Relaxed crystal structures

Sr2MgReO6 (I4/m), relaxed in PBE:
{"group": "I4/m", "cell": {"a": 5.605, "c": 8.013}, "sites": [["Sr", "4d", 0, 0.5, 0.25], ["Mg", "2a", 0, 0, 0], ["Re", "2b", 0, 0, 0.5], ["O", "4e", 0, 0, 0.2588], ["O", "8h", 0.2255, 0.2931, 0]]}

AgBa2ReO6 (Fm-3m), relaxed in PBE:
{"group": "Fm-3m", "cell": {"a": 8.522}, "sites": [["Ba", "8c", 0.25, 0.25, 0.25], ["Ag", "4b", 0.5, 0.5, 0.5], ["Re", "4a", 0, 0, 0], ["O", "24e", 0.2216, 0, 0]]}

Y5Re2O12 (C2/m), relaxed in PBE:
{"group": "C2/m", "cell": {"a": 12.457, "b": 5.656, "c": 7.542, "beta": 107.87}, "sites": [["Y", "2c", 0, 0, 0.5], ["Y", "4i", 0.1965, 0.5, 0.3584], ["Y", "4i", 0.1858, 0.5, 0.825], ["Re", "4g", 0, 0.2138, 0], ["O", "8j", 0.1645, 0.252, 0.084], ["O", "8j", 0.154, 0.2518, 0.5741], ["O", "4i", -0.001, 0, 0.2054], ["O", "4i", 0.0009, 0.5, 0.1763]]}

Re2SbO6 (C2/c), relaxed in PBE:
{"group": "C2/c", "cell": {"a": 16.23, "b": 4.967, "c": 5.55, "beta": 88.65}, "sites": [["Sb", "4e", 0, 0.1964, 0.25], ["Re", "8f", 0.3183, 0.2324, 0.3913], ["O", "8f", 0.4303, 0.4101, 0.4248], ["O", "8f", 0.3593, 0.0242, 0.1191], ["O", "8f", 0.2841, 0.4805, 0.6687]]}

MoReO6 (Fm-3m), relaxed in PBE:
{"group": "Fm-3m", "cell": {"a": 7.589}, "sites": [["Mo", "4b", 0.5, 0.5, 0.5], ["Re", "4a", 0, 0, 0], ["O", "24e", 0.2477, 0, 0]]}

MoO3 (Pm-3m), no spin, relaxed in PBE:
{"group": "Pm-3m", "cell": {"a": 3.817}, "sites": [["Mo", "1a", 0, 0, 0], ["O", "3d", 0.5, 0, 0]]}

La2ReO6 (I4/mmm), relaxed in PBE:
{"group": "I4/mmm", "cell": {"a": 3.872, "c": 16.918}, "sites": [["La", "4e", 0, 0, 0.3278], ["Re", "2a", 0, 0, 0], ["O", "4c", 0, 0.5, 0], ["O", "4d", 0, 0.5, 0.25], ["O", "4e", 0, 0, 0.111]]}
